Relaxed structures from a DFT study of CCHCH2CHCCCH2CO adsorbed on Ir(111)

They can include metastable forms and reference structures, such as a clean host or a free molecule. Learned potentials proposed many of the starting structures, and made any amorphous part.

A slab (C8H6Ir96O), relaxed in rev-vdW-DF2 with the first 64 atoms held:
111
Lattice="10.9144 0 0 -5.4572 9.4522 0 0 0 27.5" pbc="T T F"
Ir 1.364 0.788 6
Ir 4.093 0.788 6
Ir 6.822 0.788 6
Ir 9.55 0.788 6
Ir 0 3.151 6
Ir 2.729 3.151 6
Ir 5.457 3.151 6
Ir 8.186 3.151 6
Ir -1.364 5.514 6
Ir 1.364 5.514 6
Ir 4.093 5.514 6
Ir 6.822 5.514 6
Ir -2.729 7.877 6
Ir 0 7.877 6
Ir 2.729 7.877 6
Ir 5.457 7.877 6
Ir 0 0 8.228
Ir 2.729 0 8.228
Ir 5.457 0 8.228
Ir 8.186 0 8.228
Ir -1.364 2.363 8.228
Ir 1.364 2.363 8.228
Ir 4.093 2.363 8.228
Ir 6.822 2.363 8.228
Ir -2.729 4.726 8.228
Ir 0 4.726 8.228
Ir 2.729 4.726 8.228
Ir 5.457 4.726 8.228
Ir -4.093 7.089 8.228
Ir -1.364 7.089 8.228
Ir 1.364 7.089 8.228
Ir 4.093 7.089 8.228
Ir 0 1.575 10.456
Ir 2.729 1.575 10.456
Ir 5.457 1.575 10.456
Ir 8.186 1.575 10.456
Ir -1.364 3.938 10.456
Ir 1.364 3.938 10.456
Ir 4.093 3.938 10.456
Ir 6.822 3.938 10.456
Ir -2.729 6.301 10.456
Ir 0 6.301 10.456
Ir 2.729 6.301 10.456
Ir 5.457 6.301 10.456
Ir -4.093 8.665 10.456
Ir -1.364 8.665 10.456
Ir 1.364 8.665 10.456
Ir 4.093 8.665 10.456
Ir 1.364 0.788 12.684
Ir 4.093 0.788 12.684
Ir 6.822 0.788 12.684
Ir 9.55 0.788 12.684
Ir 0 3.151 12.684
Ir 2.729 3.151 12.684
Ir 5.457 3.151 12.684
Ir 8.186 3.151 12.684
Ir -1.364 5.514 12.684
Ir 1.364 5.514 12.684
Ir 4.093 5.514 12.684
Ir 6.822 5.514 12.684
Ir -2.729 7.877 12.684
Ir 0 7.877 12.684
Ir 2.729 7.877 12.684
Ir 5.457 7.877 12.684
Ir 0.001 0.006 14.893
Ir 2.74 0.016 14.9
Ir 5.465 0.014 14.91
Ir 8.193 0.003 14.895
Ir 1.387 2.368 14.94
Ir 4.092 2.373 14.892
Ir 6.836 2.361 14.903
Ir 9.551 2.358 14.902
Ir 0.004 4.711 14.919
Ir 2.726 4.726 14.873
Ir 5.457 4.71 14.91
Ir 8.177 4.707 14.906
Ir -1.364 7.087 14.893
Ir 1.366 7.085 14.9
Ir 4.094 7.075 14.906
Ir 6.822 7.082 14.894
Ir 0.019 1.541 17.083
Ir 5.508 1.533 17.122
Ir -1.375 3.939 17.076
Ir -2.732 6.277 17.077
Ir -0.035 6.32 17.073
Ir 5.512 6.333 17.077
Ir -1.359 8.645 17.069
Ir 4.11 8.635 17.072
Ir -4.075 8.658 17.072
Ir 1.372 8.653 17.073
Ir 2.723 1.512 17.228
Ir 8.267 1.538 17.234
Ir 1.296 3.914 17.158
Ir 6.826 3.923 17.244
Ir 4.12 3.975 17.159
Ir 2.717 6.362 17.166
C 2.743 4.797 18.381
C 4.616 2.73 18.697
C 6.033 2.759 18.799
C 3.429 2.028 19.229
C 8.264 1.707 19.265
C 1.929 4.118 19.314
H 3.673 1.105 19.777
C 6.935 2.219 19.864
H 1.188 4.703 19.869
O 9.204 1.449 19.983
C 2.396 2.852 19.995
H 1.523 2.217 20.214
H 6.469 1.374 20.405
H 7.186 2.994 20.61
H 2.826 3.14 20.979

A slab (C8H6Ir96O), relaxed in rev-vdW-DF2 with the first 64 atoms held:
111
Lattice="10.9144 0 0 -5.4572 9.4522 0 0 0 27.5" pbc="T T F"
Ir 1.364 0.788 6
Ir 4.093 0.788 6
Ir 6.822 0.788 6
Ir 9.55 0.788 6
Ir 0 3.151 6
Ir 2.729 3.151 6
Ir 5.457 3.151 6
Ir 8.186 3.151 6
Ir -1.364 5.514 6
Ir 1.364 5.514 6
Ir 4.093 5.514 6
Ir 6.822 5.514 6
Ir -2.729 7.877 6
Ir 0 7.877 6
Ir 2.729 7.877 6
Ir 5.457 7.877 6
Ir 0 0 8.228
Ir 2.729 0 8.228
Ir 5.457 0 8.228
Ir 8.186 0 8.228
Ir -1.364 2.363 8.228
Ir 1.364 2.363 8.228
Ir 4.093 2.363 8.228
Ir 6.822 2.363 8.228
Ir -2.729 4.726 8.228
Ir 0 4.726 8.228
Ir 2.729 4.726 8.228
Ir 5.457 4.726 8.228
Ir -4.093 7.089 8.228
Ir -1.364 7.089 8.228
Ir 1.364 7.089 8.228
Ir 4.093 7.089 8.228
Ir 0 1.575 10.456
Ir 2.729 1.575 10.456
Ir 5.457 1.575 10.456
Ir 8.186 1.575 10.456
Ir -1.364 3.938 10.456
Ir 1.364 3.938 10.456
Ir 4.093 3.938 10.456
Ir 6.822 3.938 10.456
Ir -2.729 6.301 10.456
Ir 0 6.301 10.456
Ir 2.729 6.301 10.456
Ir 5.457 6.301 10.456
Ir -4.093 8.665 10.456
Ir -1.364 8.665 10.456
Ir 1.364 8.665 10.456
Ir 4.093 8.665 10.456
Ir 1.364 0.788 12.684
Ir 4.093 0.788 12.684
Ir 6.822 0.788 12.684
Ir 9.55 0.788 12.684
Ir 0 3.151 12.684
Ir 2.729 3.151 12.684
Ir 5.457 3.151 12.684
Ir 8.186 3.151 12.684
Ir -1.364 5.514 12.684
Ir 1.364 5.514 12.684
Ir 4.093 5.514 12.684
Ir 6.822 5.514 12.684
Ir -2.729 7.877 12.684
Ir 0 7.877 12.684
Ir 2.729 7.877 12.684
Ir 5.457 7.877 12.684
Ir 0.005 0.003 14.887
Ir 2.743 0.018 14.899
Ir 5.465 0.021 14.916
Ir 8.192 0.003 14.891
Ir -1.359 2.356 14.898
Ir 1.389 2.372 14.932
Ir 4.091 2.374 14.892
Ir 6.834 2.364 14.897
Ir 2.724 4.73 14.87
Ir 5.453 4.714 14.898
Ir 8.187 4.7 14.93
Ir -1.365 7.088 14.894
Ir 1.363 7.087 14.897
Ir 4.091 7.081 14.904
Ir 6.823 7.083 14.891
Ir -0.009 4.708 14.952
Ir 0.049 1.524 17.067
Ir 5.509 1.541 17.14
Ir -1.342 3.936 17.136
Ir -2.729 6.301 17.08
Ir -0.031 6.342 17.075
Ir 5.512 6.339 17.073
Ir 4.105 8.647 17.074
Ir -4.074 8.657 17.071
Ir -1.355 8.653 17.07
Ir 1.38 8.67 17.075
Ir 2.728 1.516 17.229
Ir 8.275 1.552 17.197
Ir 1.317 3.919 17.15
Ir 4.103 3.985 17.162
Ir 6.771 3.962 17.206
Ir 2.716 6.375 17.17
C 2.732 4.813 18.388
C 4.59 2.736 18.707
C 6 2.81 18.8
C 8.296 2.478 18.959
C 3.405 2.034 19.237
O -1.736 3.336 19.249
C 1.907 4.128 19.309
H 3.651 1.115 19.79
C 7.031 2.379 19.816
H 1.153 4.707 19.853
C 2.371 2.864 19.996
H 6.858 1.353 20.182
H 1.496 2.229 20.21
H 7.086 3.082 20.665
H 2.795 3.154 20.983

A slab (C8H6Ir96O), relaxed in rev-vdW-DF2 with the first 64 atoms held:
111
Lattice="10.9144 0 0 -5.4572 9.4522 0 0 0 27.5" pbc="T T F"
Ir 1.364 0.788 6
Ir 4.093 0.788 6
Ir 6.822 0.788 6
Ir 9.55 0.788 6
Ir 0 3.151 6
Ir 2.729 3.151 6
Ir 5.457 3.151 6
Ir 8.186 3.151 6
Ir -1.364 5.514 6
Ir 1.364 5.514 6
Ir 4.093 5.514 6
Ir 6.822 5.514 6
Ir -2.729 7.877 6
Ir 0 7.877 6
Ir 2.729 7.877 6
Ir 5.457 7.877 6
Ir 0 0 8.228
Ir 2.729 0 8.228
Ir 5.457 0 8.228
Ir 8.186 0 8.228
Ir -1.364 2.363 8.228
Ir 1.364 2.363 8.228
Ir 4.093 2.363 8.228
Ir 6.822 2.363 8.228
Ir -2.729 4.726 8.228
Ir 0 4.726 8.228
Ir 2.729 4.726 8.228
Ir 5.457 4.726 8.228
Ir -4.093 7.089 8.228
Ir -1.364 7.089 8.228
Ir 1.364 7.089 8.228
Ir 4.093 7.089 8.228
Ir 0 1.575 10.456
Ir 2.729 1.575 10.456
Ir 5.457 1.575 10.456
Ir 8.186 1.575 10.456
Ir -1.364 3.938 10.456
Ir 1.364 3.938 10.456
Ir 4.093 3.938 10.456
Ir 6.822 3.938 10.456
Ir -2.729 6.301 10.456
Ir 0 6.301 10.456
Ir 2.729 6.301 10.456
Ir 5.457 6.301 10.456
Ir -4.093 8.665 10.456
Ir -1.364 8.665 10.456
Ir 1.364 8.665 10.456
Ir 4.093 8.665 10.456
Ir 1.364 0.788 12.684
Ir 4.093 0.788 12.684
Ir 6.822 0.788 12.684
Ir 9.55 0.788 12.684
Ir 0 3.151 12.684
Ir 2.729 3.151 12.684
Ir 5.457 3.151 12.684
Ir 8.186 3.151 12.684
Ir -1.364 5.514 12.684
Ir 1.364 5.514 12.684
Ir 4.093 5.514 12.684
Ir 6.822 5.514 12.684
Ir -2.729 7.877 12.684
Ir 0 7.877 12.684
Ir 2.729 7.877 12.684
Ir 5.457 7.877 12.684
Ir 2.735 0.002 14.895
Ir 5.473 0.009 14.888
Ir 9.547 2.349 14.898
Ir 1.365 2.366 14.904
Ir 4.107 2.374 14.907
Ir 6.827 2.361 14.915
Ir -2.722 4.716 14.884
Ir -0.001 4.719 14.899
Ir 2.733 4.743 14.913
Ir 5.455 4.724 14.917
Ir -1.36 7.089 14.907
Ir 1.38 7.089 14.921
Ir 4.1 7.087 14.89
Ir 6.819 7.081 14.893
Ir 2.733 9.447 14.912
Ir 5.456 9.437 14.895
Ir 0.017 1.555 17.076
Ir 2.714 1.556 17.079
Ir -1.351 3.932 17.072
Ir 1.351 3.923 17.074
Ir 4.053 3.913 17.133
Ir 6.856 3.909 17.143
Ir -2.725 6.28 17.081
Ir -0.018 6.29 17.081
Ir -4.038 8.671 17.072
Ir -1.349 8.675 17.076
Ir 1.326 8.673 17.068
Ir 8.23 1.543 17.227
Ir 5.459 1.583 17.189
Ir 2.671 6.28 17.168
Ir 5.538 6.277 17.173
Ir 4.115 8.69 17.167
C 4.185 7.085 18.381
C 5.963 2.889 18.762
C 4.844 3.77 19.006
C 8.028 1.502 19.266
C 3.24 6.598 19.322
H 2.551 7.355 19.717
C 6.879 2.354 19.827
O 8.736 0.859 20.006
C 4.496 4.436 20.133
H 2.411 4.9 20.279
C 3.387 5.429 20.288
H 7.346 3.18 20.398
H 6.328 1.729 20.555
H 5.058 4.208 21.048
H 3.457 5.878 21.295
